Relaxed structures from a DFT study of the reaction B2H6(g) → BH3* + BH3(g) (dissociative adsorption; one BH3 stays on the Si rest atom) at an adatom and the nearest rest atom (bare Si and bare Si) on clean Si(111)-2×2 with adatoms

They can include metastable forms and reference structures, such as a clean host or a free molecule. Learned potentials proposed many of the starting structures, and made any amorphous part.

A slab (B2H18Si99), relaxed in r2SCAN+rVV10 with the first 36 atoms held:
119
Lattice="13.3149 0 0 6.6575 11.5311 0 0 0 30" pbc="T T F"
H 0 0 6
H 6.657 0 6
H 3.329 1.922 6
H 9.986 1.922 6
H 6.658 3.844 6
H 13.315 3.844 6
H 3.329 5.766 6
H 9.986 5.766 6
H 6.657 7.687 6
H 13.315 7.687 6
H 9.986 9.609 6
H 16.644 9.609 6
Si 0 0 7.49
Si 6.657 0 7.49
Si 3.329 1.922 7.49
Si 9.986 1.922 7.49
Si 6.658 3.844 7.49
Si 13.315 3.844 7.49
Si 3.329 5.766 7.49
Si 9.986 5.766 7.49
Si 6.657 7.687 7.49
Si 13.315 7.687 7.49
Si 9.986 9.609 7.49
Si 16.644 9.609 7.49
Si 2.219 0 8.275
Si 8.877 0 8.275
Si 5.548 1.922 8.275
Si 12.205 1.922 8.275
Si 2.219 3.844 8.275
Si 8.877 3.844 8.275
Si 5.548 5.766 8.275
Si 12.205 5.766 8.275
Si 8.877 7.687 8.275
Si 15.534 7.687 8.275
Si 5.548 9.609 8.275
Si 12.205 9.609 8.275
Si 2.212 0.003 10.635
Si 5.55 1.925 10.586
Si 12.208 1.925 10.638
Si 2.216 3.839 10.638
Si 8.875 3.855 10.639
Si 5.559 5.77 10.638
Si 12.208 5.762 10.586
Si 8.872 7.679 10.64
Si 15.535 7.692 10.639
Si 12.212 9.605 10.635
Si 18.858 9.61 10.585
Si 15.531 11.526 10.639
Si 4.452 0.023 11.381
Si 7.746 1.928 11.391
Si 4.454 3.828 11.389
Si 11.107 3.868 11.405
Si 14.402 5.766 11.398
Si 4.454 7.71 11.405
Si 11.111 7.656 11.391
Si 7.731 9.607 11.389
Si 17.765 11.512 11.399
Si 14.421 1.921 11.451
Si 7.766 5.764 11.474
Si 14.426 9.607 11.454
Si 4.466 0.048 13.723
Si 7.696 1.927 13.744
Si 4.478 3.785 13.742
Si 11.132 7.62 13.736
Si 7.686 9.607 13.733
Si 14.409 1.922 13.823
Si 11.129 3.92 13.764
Si 14.348 5.77 13.753
Si 4.487 7.755 13.764
Si 14.431 9.599 13.827
Si 17.796 11.467 13.755
Si 7.768 5.768 13.859
Si 9.99 1.924 14.184
Si 16.644 5.77 14.183
Si 9.973 9.594 14.157
Si 3.315 1.921 14.601
Si 13.32 11.522 14.61
Si 0.008 0.002 14.664
Si 6.657 3.844 14.668
Si 13.32 3.841 14.661
Si 9.979 5.779 14.686
Si 6.673 7.688 14.687
Si 13.313 7.695 14.663
Si 16.639 9.612 14.663
Si 9.989 9.62 16.4
Si 10.004 1.948 16.461
Si 16.657 5.796 16.459
Si 6.638 0.043 16.993
Si 3.382 1.925 16.979
Si 6.62 3.781 17.085
Si 13.245 3.982 17.067
Si 10.134 5.807 17.1
Si 13.237 7.575 17.064
Si 6.623 7.834 17.102
Si 16.803 9.616 17.068
Si 6.604 11.407 17.068
Si 8.958 0.106 17.583
Si 12.115 1.925 17.577
Si 8.964 3.767 17.612
Si 15.591 3.964 17.577
Si 5.437 5.802 17.612
Si 15.584 7.61 17.578
Si 8.983 7.865 17.639
Si 12.057 9.611 17.561
Si 8.958 11.407 17.577
Si 5.52 1.874 17.928
Si 12.219 5.777 18.189
Si 18.87 9.625 18.19
Si 10.006 1.92 18.871
Si 16.632 5.777 18.869
Si 10.099 9.772 18.945
H 4.669 0.463 19.805
B 5.268 1.64 19.945
H 4.436 2.39 20.372
H 6.299 1.55 20.549
H 10.459 10.433 20.492
H 12.464 10.571 20.792
B 11.48 11.237 20.874
H 4.397 0.132 21.9

A slab (B2H18Si99), relaxed in r2SCAN+rVV10 with the first 36 atoms held:
119
Lattice="13.3149 0 0 6.6575 11.5311 0 0 0 30" pbc="T T F"
H 0 0 6
H 6.657 0 6
H 3.329 1.922 6
H 9.986 1.922 6
H 6.658 3.844 6
H 13.315 3.844 6
H 3.329 5.766 6
H 9.986 5.766 6
H 6.657 7.687 6
H 13.315 7.687 6
H 9.986 9.609 6
H 16.644 9.609 6
Si 0 0 7.49
Si 6.657 0 7.49
Si 3.329 1.922 7.49
Si 9.986 1.922 7.49
Si 6.658 3.844 7.49
Si 13.315 3.844 7.49
Si 3.329 5.766 7.49
Si 9.986 5.766 7.49
Si 6.657 7.687 7.49
Si 13.315 7.687 7.49
Si 9.986 9.609 7.49
Si 16.644 9.609 7.49
Si 2.219 0 8.275
Si 8.877 0 8.275
Si 5.548 1.922 8.275
Si 12.205 1.922 8.275
Si 2.219 3.844 8.275
Si 8.877 3.844 8.275
Si 5.548 5.766 8.275
Si 12.205 5.766 8.275
Si 8.877 7.687 8.275
Si 15.534 7.687 8.275
Si 5.548 9.609 8.275
Si 12.205 9.609 8.275
Si 2.216 0.007 10.637
Si 5.547 1.922 10.589
Si 12.213 1.922 10.637
Si 2.215 3.838 10.637
Si 8.873 3.85 10.637
Si 5.555 5.766 10.637
Si 12.206 5.766 10.589
Si 8.873 7.681 10.637
Si 15.53 7.694 10.637
Si 5.548 9.609 10.589
Si 12.213 9.61 10.637
Si 15.53 11.525 10.637
Si 4.45 0.021 11.395
Si 7.742 1.922 11.394
Si 4.45 3.823 11.394
Si 11.108 3.864 11.394
Si 14.401 5.766 11.395
Si 4.45 7.708 11.395
Si 11.108 7.667 11.393
Si 7.743 9.609 11.393
Si 17.765 11.51 11.393
Si 1.11 1.922 11.459
Si 7.767 5.765 11.46
Si 14.424 9.609 11.461
Si 4.476 0.067 13.748
Si 7.689 1.923 13.746
Si 4.476 3.778 13.747
Si 11.134 3.91 13.747
Si 14.348 5.767 13.748
Si 11.135 7.62 13.746
Si 17.79 7.754 13.748
Si 7.691 9.609 13.746
Si 17.79 11.465 13.745
Si 1.11 1.925 13.835
Si 7.767 5.766 13.836
Si 14.424 9.61 13.837
Si 9.985 1.922 14.17
Si 3.328 5.765 14.174
Si 9.987 9.608 14.171
Si 0.003 0.008 14.648
Si 3.322 1.923 14.657
Si 13.318 3.839 14.657
Si 6.66 3.851 14.656
Si 9.979 5.766 14.655
Si 6.661 7.682 14.655
Si 13.318 7.694 14.657
Si 16.636 9.61 14.657
Si 13.318 11.526 14.657
Si 9.982 1.929 16.443
Si 16.637 5.769 16.448
Si 9.983 9.614 16.445
Si 19.896 11.412 17.045
Si 6.583 0.13 17.061
Si 3.474 1.927 17.061
Si 6.58 3.719 17.059
Si 13.241 3.972 17.06
Si 10.133 5.768 17.058
Si 13.238 7.563 17.06
Si 6.586 7.814 17.057
Si 16.787 9.615 17.06
Si 8.931 0.101 17.574
Si 12.092 1.926 17.567
Si 8.928 3.753 17.568
Si 15.586 3.94 17.576
Si 5.435 5.767 17.571
Si 15.586 7.596 17.573
Si 8.931 7.783 17.57
Si 12.093 9.613 17.571
Si 8.93 11.441 17.564
Si 5.546 1.924 18.179
Si 12.204 5.766 18.178
Si 5.551 9.614 18.164
Si 9.99 1.926 18.849
Si 9.981 9.613 18.849
Si 16.641 5.767 18.853
H 14.023 2.12 20.099
H 0.376 0.105 20.178
B 0.971 1.14 20.729
H 11.859 0.427 21.036
H 2.097 0.85 20.978
B 12.978 0.112 21.286
H 13.593 1.147 21.839
H 6.574 10.669 21.916

A slab (B2H18Si99), relaxed in r2SCAN+rVV10 with the first 36 atoms held:
119
Lattice="13.3149 0 0 6.6575 11.5311 0 0 0 30" pbc="T T F"
H 0 0 6
H 6.657 0 6
H 3.329 1.922 6
H 9.986 1.922 6
H 6.658 3.844 6
H 13.315 3.844 6
H 3.329 5.766 6
H 9.986 5.766 6
H 6.657 7.687 6
H 13.315 7.687 6
H 9.986 9.609 6
H 16.644 9.609 6
Si 0 0 7.49
Si 6.657 0 7.49
Si 3.329 1.922 7.49
Si 9.986 1.922 7.49
Si 6.658 3.844 7.49
Si 13.315 3.844 7.49
Si 3.329 5.766 7.49
Si 9.986 5.766 7.49
Si 6.657 7.687 7.49
Si 13.315 7.687 7.49
Si 9.986 9.609 7.49
Si 16.644 9.609 7.49
Si 2.219 0 8.275
Si 8.877 0 8.275
Si 5.548 1.922 8.275
Si 12.205 1.922 8.275
Si 2.219 3.844 8.275
Si 8.877 3.844 8.275
Si 5.548 5.766 8.275
Si 12.205 5.766 8.275
Si 8.877 7.687 8.275
Si 15.534 7.687 8.275
Si 5.548 9.609 8.275
Si 12.205 9.609 8.275
Si 2.215 0.007 10.637
Si 5.548 1.921 10.589
Si 12.213 1.922 10.637
Si 2.215 3.837 10.637
Si 8.873 3.85 10.637
Si 5.555 5.766 10.637
Si 12.205 5.766 10.589
Si 8.873 7.681 10.637
Si 15.53 7.694 10.637
Si 5.548 9.609 10.589
Si 12.213 9.609 10.637
Si 15.53 11.524 10.637
Si 4.45 0.02 11.395
Si 7.743 1.921 11.393
Si 4.45 3.823 11.393
Si 11.108 3.864 11.394
Si 14.4 5.766 11.394
Si 4.45 7.708 11.395
Si 11.108 7.667 11.394
Si 7.743 9.609 11.395
Si 17.765 11.51 11.394
Si 1.109 1.922 11.46
Si 7.767 5.766 11.459
Si 14.424 9.609 11.461
Si 4.476 0.066 13.749
Si 7.691 1.921 13.746
Si 4.476 3.777 13.746
Si 11.133 3.911 13.746
Si 14.347 5.767 13.747
Si 11.134 7.621 13.747
Si 4.476 7.755 13.748
Si 7.69 9.61 13.748
Si 17.792 11.464 13.746
Si 14.423 1.923 13.836
Si 7.767 5.768 13.834
Si 14.424 9.61 13.837
Si 9.988 1.921 14.17
Si 3.328 5.765 14.171
Si 9.986 9.608 14.174
Si 6.661 3.85 14.65
Si 0.003 0.007 14.657
Si 3.32 1.922 14.656
Si 13.317 3.839 14.656
Si 9.978 5.766 14.656
Si 6.661 7.682 14.657
Si 13.318 7.694 14.657
Si 16.636 9.61 14.657
Si 13.318 11.526 14.659
Si 9.983 1.925 16.443
Si 16.638 5.769 16.445
Si 9.983 9.613 16.448
Si 6.585 3.721 17.048
Si 6.585 0.129 17.062
Si 3.471 1.926 17.058
Si 13.239 3.973 17.058
Si 10.13 5.768 17.057
Si 13.238 7.563 17.06
Si 6.584 7.816 17.06
Si 16.789 9.613 17.06
Si 19.896 11.406 17.059
Si 8.932 0.099 17.574
Si 12.094 1.923 17.569
Si 8.931 3.751 17.566
Si 15.585 3.941 17.57
Si 5.436 5.768 17.563
Si 15.587 7.596 17.571
Si 8.93 7.783 17.575
Si 12.093 9.612 17.573
Si 8.929 11.438 17.572
Si 5.546 1.929 18.17
Si 12.201 5.767 18.177
Si 18.862 9.61 18.179
Si 9.984 1.93 18.848
Si 3.328 5.767 18.849
Si 9.983 9.609 18.853
H 8.058 5.597 19.859
H 6.504 4.347 20.309
B 7.189 5.414 20.657
H 6.434 6.284 20.954
H 7.819 2.986 21.089
B 7.044 3.833 21.396
H 7.716 4.914 21.748
H 6.187 3.641 22.196

A slab (BH15Si99), relaxed in r2SCAN+rVV10 with the first 36 atoms held:
115
Lattice="13.3149 0 0 6.6575 11.5311 0 0 0 30" pbc="T T F"
H 0 0 6
H 6.657 0 6
H 3.329 1.922 6
H 9.986 1.922 6
H 6.658 3.844 6
H 13.315 3.844 6
H 3.329 5.766 6
H 9.986 5.766 6
H 6.657 7.687 6
H 13.315 7.687 6
H 9.986 9.609 6
H 16.644 9.609 6
Si 0 0 7.49
Si 6.657 0 7.49
Si 3.329 1.922 7.49
Si 9.986 1.922 7.49
Si 6.658 3.844 7.49
Si 13.315 3.844 7.49
Si 3.329 5.766 7.49
Si 9.986 5.766 7.49
Si 6.657 7.687 7.49
Si 13.315 7.687 7.49
Si 9.986 9.609 7.49
Si 16.644 9.609 7.49
Si 2.219 0 8.275
Si 8.877 0 8.275
Si 5.548 1.922 8.275
Si 12.205 1.922 8.275
Si 2.219 3.844 8.275
Si 8.877 3.844 8.275
Si 5.548 5.766 8.275
Si 12.205 5.766 8.275
Si 8.877 7.687 8.275
Si 15.534 7.687 8.275
Si 5.548 9.609 8.275
Si 12.205 9.609 8.275
Si 2.214 0.006 10.637
Si 5.548 1.922 10.588
Si 12.211 1.922 10.637
Si 15.529 3.838 10.637
Si 8.874 3.851 10.637
Si 5.556 5.767 10.637
Si 12.205 5.765 10.588
Si 8.874 7.683 10.636
Si 15.531 7.692 10.637
Si 5.548 9.609 10.589
Si 12.213 9.608 10.637
Si 15.531 11.524 10.637
Si 4.45 0.02 11.392
Si 7.744 1.922 11.392
Si 4.45 3.824 11.391
Si 11.108 3.865 11.397
Si 14.4 5.766 11.397
Si 4.451 7.709 11.397
Si 11.108 7.666 11.396
Si 7.742 9.609 11.396
Si 17.766 11.51 11.396
Si 14.422 1.922 11.458
Si 7.769 5.768 11.458
Si 14.426 9.607 11.458
Si 4.473 0.062 13.743
Si 7.695 1.922 13.743
Si 4.474 3.782 13.742
Si 14.348 5.766 13.75
Si 11.135 7.62 13.749
Si 7.69 9.61 13.75
Si 17.792 11.464 13.75
Si 14.416 1.922 13.833
Si 11.134 3.91 13.751
Si 7.771 5.773 13.833
Si 4.476 7.754 13.75
Si 14.428 9.603 13.833
Si 9.989 1.921 14.181
Si 16.643 5.767 14.181
Si 9.985 9.606 14.181
Si 3.316 1.922 14.637
Si 6.664 3.855 14.637
Si 13.32 11.521 14.637
Si 0.003 0.005 14.663
Si 13.318 3.839 14.664
Si 9.98 5.765 14.663
Si 6.66 7.683 14.663
Si 13.318 7.693 14.663
Si 16.638 9.61 14.663
Si 9.995 1.93 16.454
Si 16.635 5.78 16.454
Si 9.98 9.607 16.454
Si 6.612 0.08 17.029
Si 3.418 1.925 17.028
Si 6.61 3.768 17.028
Si 13.236 3.976 17.069
Si 10.138 5.772 17.069
Si 13.239 7.557 17.068
Si 6.583 7.822 17.068
Si 16.795 9.61 17.068
Si 19.892 11.403 17.068
Si 8.944 0.098 17.586
Si 12.096 1.924 17.584
Si 8.943 3.753 17.586
Si 15.582 3.952 17.586
Si 5.431 5.779 17.586
Si 15.586 7.598 17.584
Si 8.93 7.783 17.584
Si 12.088 9.6 17.586
Si 8.923 11.429 17.586
Si 5.547 1.924 18.013
Si 12.205 5.767 18.191
Si 18.862 9.611 18.191
Si 9.978 1.924 18.864
Si 3.333 5.761 18.864
Si 9.988 9.618 18.864
B 5.542 1.936 20.027
H 4.956 0.92 20.345
H 6.717 1.943 20.338
H 4.95 2.956 20.32

A slab (BH15Si99), relaxed in r2SCAN+rVV10 with the first 36 atoms held:
115
Lattice="13.3149 0 0 6.6575 11.5311 0 0 0 30" pbc="T T F"
H 0 0 6
H 6.657 0 6
H 3.329 1.922 6
H 9.986 1.922 6
H 6.658 3.844 6
H 13.315 3.844 6
H 3.329 5.766 6
H 9.986 5.766 6
H 6.657 7.687 6
H 13.315 7.687 6
H 9.986 9.609 6
H 16.644 9.609 6
Si 0 0 7.49
Si 6.657 0 7.49
Si 3.329 1.922 7.49
Si 9.986 1.922 7.49
Si 6.658 3.844 7.49
Si 13.315 3.844 7.49
Si 3.329 5.766 7.49
Si 9.986 5.766 7.49
Si 6.657 7.687 7.49
Si 13.315 7.687 7.49
Si 9.986 9.609 7.49
Si 16.644 9.609 7.49
Si 2.219 0 8.275
Si 8.877 0 8.275
Si 5.548 1.922 8.275
Si 12.205 1.922 8.275
Si 2.219 3.844 8.275
Si 8.877 3.844 8.275
Si 5.548 5.766 8.275
Si 12.205 5.766 8.275
Si 8.877 7.687 8.275
Si 15.534 7.687 8.275
Si 5.548 9.609 8.275
Si 12.205 9.609 8.275
Si 2.214 0.006 10.637
Si 5.548 1.922 10.588
Si 12.21 1.922 10.637
Si 15.529 3.838 10.637
Si 8.874 3.851 10.637
Si 5.556 5.767 10.637
Si 12.205 5.765 10.589
Si 8.874 7.683 10.637
Si 15.532 7.692 10.637
Si 5.548 9.609 10.589
Si 12.213 9.608 10.637
Si 15.531 11.524 10.637
Si 4.45 0.02 11.391
Si 7.744 1.922 11.391
Si 4.45 3.824 11.391
Si 11.108 3.865 11.397
Si 14.4 5.766 11.397
Si 4.451 7.709 11.397
Si 11.108 7.666 11.397
Si 7.743 9.609 11.397
Si 17.766 11.51 11.397
Si 14.422 1.922 11.458
Si 7.769 5.768 11.458
Si 14.426 9.607 11.458
Si 4.473 0.062 13.741
Si 7.695 1.922 13.741
Si 4.474 3.781 13.741
Si 14.416 1.922 13.832
Si 11.134 3.91 13.751
Si 7.771 5.773 13.833
Si 14.348 5.766 13.751
Si 11.135 7.62 13.75
Si 4.476 7.754 13.751
Si 7.69 9.61 13.75
Si 14.428 9.603 13.833
Si 17.792 11.464 13.75
Si 9.988 1.921 14.182
Si 3.328 5.766 14.182
Si 9.985 9.607 14.182
Si 3.316 1.922 14.635
Si 6.664 3.855 14.635
Si 13.32 11.521 14.636
Si 0.003 0.005 14.664
Si 13.318 3.839 14.664
Si 9.98 5.765 14.664
Si 6.66 7.683 14.663
Si 13.318 7.693 14.664
Si 16.638 9.61 14.664
Si 9.992 1.93 16.455
Si 16.636 5.777 16.454
Si 9.981 9.609 16.455
Si 6.61 0.084 17.027
Si 3.422 1.925 17.026
Si 6.608 3.764 17.026
Si 13.236 3.976 17.07
Si 10.138 5.771 17.07
Si 13.239 7.557 17.069
Si 6.583 7.822 17.069
Si 16.795 9.61 17.069
Si 19.892 11.403 17.069
Si 8.942 0.097 17.586
Si 12.094 1.924 17.584
Si 8.94 3.753 17.587
Si 15.583 3.949 17.586
Si 5.433 5.777 17.586
Si 15.587 7.596 17.584
Si 8.931 7.785 17.584
Si 12.09 9.602 17.587
Si 8.924 11.431 17.587
Si 5.547 1.924 18.018
Si 12.205 5.767 18.193
Si 18.862 9.611 18.193
Si 9.977 1.923 18.864
Si 3.333 5.761 18.864
Si 9.989 9.618 18.864
B 5.545 1.925 20.047
H 6.112 0.899 20.364
H 4.37 1.947 20.355
H 6.151 2.933 20.351

A slab (BH15Si99), relaxed in r2SCAN+rVV10 with the first 36 atoms held:
115
Lattice="13.3149 0 0 6.6575 11.5311 0 0 0 30" pbc="T T F"
H 0 0 6
H 6.657 0 6
H 3.329 1.922 6
H 9.986 1.922 6
H 6.658 3.844 6
H 13.315 3.844 6
H 3.329 5.766 6
H 9.986 5.766 6
H 6.657 7.687 6
H 13.315 7.687 6
H 9.986 9.609 6
H 16.644 9.609 6
Si 0 0 7.49
Si 6.657 0 7.49
Si 3.329 1.922 7.49
Si 9.986 1.922 7.49
Si 6.658 3.844 7.49
Si 13.315 3.844 7.49
Si 3.329 5.766 7.49
Si 9.986 5.766 7.49
Si 6.657 7.687 7.49
Si 13.315 7.687 7.49
Si 9.986 9.609 7.49
Si 16.644 9.609 7.49
Si 2.219 0 8.275
Si 8.877 0 8.275
Si 5.548 1.922 8.275
Si 12.205 1.922 8.275
Si 2.219 3.844 8.275
Si 8.877 3.844 8.275
Si 5.548 5.766 8.275
Si 12.205 5.766 8.275
Si 8.877 7.687 8.275
Si 15.534 7.687 8.275
Si 5.548 9.609 8.275
Si 12.205 9.609 8.275
Si 2.212 0.005 10.638
Si 5.549 1.922 10.588
Si 12.204 1.922 10.635
Si 8.879 3.849 10.637
Si 15.527 3.839 10.638
Si 5.555 5.768 10.637
Si 12.206 5.766 10.587
Si 8.874 7.684 10.639
Si 15.531 7.691 10.639
Si 5.548 9.609 10.587
Si 12.212 9.608 10.636
Si 15.536 11.526 10.637
Si 4.449 0.02 11.39
Si 7.742 1.922 11.391
Si 14.417 1.922 11.449
Si 4.449 3.824 11.391
Si 11.114 3.871 11.399
Si 14.398 5.766 11.401
Si 4.451 7.709 11.397
Si 11.108 7.666 11.397
Si 7.741 9.609 11.401
Si 17.771 11.504 11.4
Si 7.768 5.762 11.454
Si 14.426 9.612 11.453
Si 4.475 0.053 13.747
Si 7.73 1.923 13.74
Si 4.475 3.792 13.747
Si 11.132 3.902 13.745
Si 17.789 11.474 13.745
Si 14.387 1.922 13.822
Si 7.78 5.783 13.83
Si 14.341 5.758 13.758
Si 11.13 7.614 13.751
Si 17.787 7.762 13.752
Si 7.683 9.617 13.758
Si 14.438 9.593 13.828
Si 10.007 1.923 14.219
Si 16.637 5.775 14.178
Si 9.98 9.6 14.178
Si 3.301 1.922 14.59
Si 6.674 3.846 14.619
Si 13.332 11.529 14.616
Si 13.31 0.006 14.682
Si 13.31 3.839 14.681
Si 9.984 5.76 14.669
Si 6.657 7.683 14.659
Si 13.315 7.693 14.657
Si 16.641 9.616 14.67
Si 9.984 1.925 16.468
Si 16.619 5.788 16.454
Si 9.96 9.596 16.454
Si 3.275 1.925 17.005
Si 13.389 11.501 17.05
Si 6.73 3.879 17.053
Si 13.188 3.922 17.088
Si 10.111 5.732 17.069
Si 13.238 7.55 17.061
Si 6.582 7.83 17.063
Si 16.768 9.649 17.07
Si 19.843 11.457 17.088
Si 5.553 1.924 17.287
Si 15.535 3.994 17.597
Si 5.404 5.804 17.59
Si 15.583 7.624 17.571
Si 8.926 7.756 17.573
Si 12.062 9.575 17.589
Si 8.876 11.387 17.598
Si 9.033 0.165 17.702
Si 11.995 1.924 17.708
Si 9.032 3.685 17.701
Si 12.192 5.761 18.159
Si 18.849 9.618 18.161
Si 16.623 5.796 18.877
Si 9.967 9.584 18.877
Si 10.006 1.926 19.234
B 9.898 1.93 21.233
H 10.483 0.903 21.495
H 8.709 1.932 21.452
H 10.485 2.959 21.486

A slab (BH15Si99), relaxed in r2SCAN+rVV10 with the first 36 atoms held:
115
Lattice="13.3149 0 0 6.6575 11.5311 0 0 0 30" pbc="T T F"
H 0 0 6
H 6.657 0 6
H 3.329 1.922 6
H 9.986 1.922 6
H 6.658 3.844 6
H 13.315 3.844 6
H 3.329 5.766 6
H 9.986 5.766 6
H 6.657 7.687 6
H 13.315 7.687 6
H 9.986 9.609 6
H 16.644 9.609 6
Si 0 0 7.49
Si 6.657 0 7.49
Si 3.329 1.922 7.49
Si 9.986 1.922 7.49
Si 6.658 3.844 7.49
Si 13.315 3.844 7.49
Si 3.329 5.766 7.49
Si 9.986 5.766 7.49
Si 6.657 7.687 7.49
Si 13.315 7.687 7.49
Si 9.986 9.609 7.49
Si 16.644 9.609 7.49
Si 2.219 0 8.275
Si 8.877 0 8.275
Si 5.548 1.922 8.275
Si 12.205 1.922 8.275
Si 2.219 3.844 8.275
Si 8.877 3.844 8.275
Si 5.548 5.766 8.275
Si 12.205 5.766 8.275
Si 8.877 7.687 8.275
Si 15.534 7.687 8.275
Si 5.548 9.609 8.275
Si 12.205 9.609 8.275
Si 2.213 0.006 10.637
Si 5.547 1.922 10.589
Si 12.207 1.922 10.636
Si 8.876 3.849 10.637
Si 15.528 3.838 10.637
Si 5.555 5.767 10.637
Si 12.205 5.766 10.588
Si 8.874 7.684 10.637
Si 15.532 7.691 10.637
Si 5.548 9.609 10.588
Si 12.213 9.608 10.637
Si 15.533 11.526 10.637
Si 4.449 0.02 11.393
Si 7.741 1.922 11.393
Si 4.449 3.824 11.393
Si 11.11 3.868 11.398
Si 14.399 5.765 11.398
Si 4.451 7.708 11.397
Si 11.108 7.667 11.396
Si 7.742 9.61 11.398
Si 17.767 11.507 11.398
Si 14.419 1.922 11.453
Si 7.769 5.767 11.453
Si 14.427 9.608 11.453
Si 4.475 0.058 13.749
Si 7.708 1.923 13.744
Si 4.475 3.787 13.748
Si 11.131 3.906 13.749
Si 17.789 11.469 13.749
Si 14.401 1.923 13.825
Si 7.777 5.779 13.826
Si 14.343 5.761 13.754
Si 11.133 7.617 13.75
Si 17.79 7.758 13.751
Si 7.686 9.615 13.754
Si 14.435 9.597 13.825
Si 9.993 1.922 14.193
Si 16.64 5.772 14.178
Si 9.982 9.603 14.178
Si 3.305 1.922 14.615
Si 6.671 3.858 14.627
Si 13.328 11.517 14.627
Si 13.313 0.007 14.671
Si 13.313 3.838 14.671
Si 9.982 5.763 14.665
Si 6.66 7.682 14.657
Si 13.318 7.694 14.657
Si 16.639 9.612 14.666
Si 9.995 1.925 16.463
Si 16.63 5.78 16.454
Si 9.972 9.603 16.454
Si 6.684 0.007 17.031
Si 3.334 1.924 17.017
Si 6.683 3.84 17.03
Si 13.208 3.947 17.075
Si 10.128 5.752 17.067
Si 13.24 7.549 17.06
Si 6.584 7.829 17.061
Si 16.786 9.628 17.068
Si 19.864 11.431 17.075
Si 8.999 0.135 17.637
Si 12.04 1.923 17.646
Si 8.997 3.714 17.637
Si 15.552 3.974 17.59
Si 5.421 5.797 17.587
Si 15.585 7.612 17.574
Si 8.929 7.768 17.574
Si 12.078 9.581 17.587
Si 8.894 11.405 17.59
Si 5.554 1.923 17.679
Si 12.201 5.763 18.178
Si 18.858 9.613 18.178
Si 16.632 5.786 18.867
Si 9.974 9.592 18.868
Si 9.996 1.924 19.062
B 9.862 1.923 21.143
H 10.451 0.887 21.326
H 8.664 1.924 21.27
H 10.453 2.957 21.328

A slab (B2H18Si99), relaxed in r2SCAN+rVV10 with the first 36 atoms held:
119
Lattice="13.3149 0 0 6.6575 11.5311 0 0 0 30" pbc="T T F"
H 0 0 6
H 6.657 0 6
H 3.329 1.922 6
H 9.986 1.922 6
H 6.658 3.844 6
H 13.315 3.844 6
H 3.329 5.766 6
H 9.986 5.766 6
H 6.657 7.687 6
H 13.315 7.687 6
H 9.986 9.609 6
H 16.644 9.609 6
Si 0 0 7.49
Si 6.657 0 7.49
Si 3.329 1.922 7.49
Si 9.986 1.922 7.49
Si 6.658 3.844 7.49
Si 13.315 3.844 7.49
Si 3.329 5.766 7.49
Si 9.986 5.766 7.49
Si 6.657 7.687 7.49
Si 13.315 7.687 7.49
Si 9.986 9.609 7.49
Si 16.644 9.609 7.49
Si 2.219 0 8.275
Si 8.877 0 8.275
Si 5.548 1.922 8.275
Si 12.205 1.922 8.275
Si 2.219 3.844 8.275
Si 8.877 3.844 8.275
Si 5.548 5.766 8.275
Si 12.205 5.766 8.275
Si 8.877 7.687 8.275
Si 15.534 7.687 8.275
Si 5.548 9.609 8.275
Si 12.205 9.609 8.275
Si 2.213 0.003 10.635
Si 5.55 1.924 10.586
Si 12.208 1.924 10.639
Si 2.216 3.838 10.638
Si 8.875 3.855 10.638
Si 5.559 5.77 10.638
Si 12.208 5.762 10.586
Si 8.872 7.679 10.641
Si 15.535 7.692 10.639
Si 12.211 9.605 10.635
Si 18.857 9.61 10.585
Si 15.531 11.526 10.639
Si 4.453 0.023 11.381
Si 7.746 1.927 11.391
Si 4.454 3.828 11.389
Si 11.107 3.868 11.405
Si 14.402 5.765 11.398
Si 4.454 7.709 11.405
Si 11.111 7.656 11.391
Si 7.732 9.607 11.389
Si 17.765 11.511 11.399
Si 14.421 1.921 11.452
Si 7.766 5.764 11.474
Si 14.426 9.606 11.454
Si 4.466 0.047 13.722
Si 7.696 1.926 13.744
Si 4.477 3.785 13.742
Si 11.132 7.619 13.736
Si 7.686 9.607 13.734
Si 14.409 1.921 13.824
Si 11.129 3.92 13.764
Si 14.347 5.77 13.754
Si 4.488 7.754 13.765
Si 14.431 9.598 13.827
Si 17.796 11.466 13.755
Si 7.768 5.768 13.859
Si 9.99 1.923 14.184
Si 16.644 5.769 14.183
Si 9.974 9.594 14.157
Si 3.314 1.92 14.601
Si 13.32 11.521 14.61
Si 0.008 0.002 14.665
Si 6.657 3.844 14.668
Si 13.319 3.84 14.661
Si 9.979 5.778 14.686
Si 6.673 7.687 14.687
Si 13.313 7.695 14.663
Si 16.639 9.611 14.663
Si 9.989 9.62 16.4
Si 10.004 1.947 16.461
Si 16.657 5.795 16.459
Si 6.638 0.042 16.992
Si 3.381 1.924 16.978
Si 6.62 3.781 17.084
Si 13.244 3.982 17.068
Si 10.134 5.808 17.1
Si 13.237 7.575 17.064
Si 6.623 7.834 17.102
Si 16.804 9.615 17.069
Si 6.604 11.406 17.069
Si 8.958 0.105 17.582
Si 12.115 1.924 17.578
Si 8.964 3.766 17.612
Si 15.591 3.963 17.577
Si 5.438 5.801 17.612
Si 15.584 7.609 17.579
Si 8.984 7.866 17.64
Si 12.058 9.61 17.562
Si 8.958 11.406 17.578
Si 5.519 1.873 17.925
Si 12.219 5.776 18.19
Si 18.87 9.624 18.191
Si 10.005 1.919 18.871
Si 16.632 5.777 18.869
Si 10.101 9.772 18.946
H 4.67 0.462 19.802
B 5.263 1.642 19.942
H 4.428 2.392 20.366
H 6.293 1.556 20.549
H 10.467 10.427 20.492
H 12.47 10.584 20.797
B 11.481 11.242 20.873
H 4.393 0.139 21.897
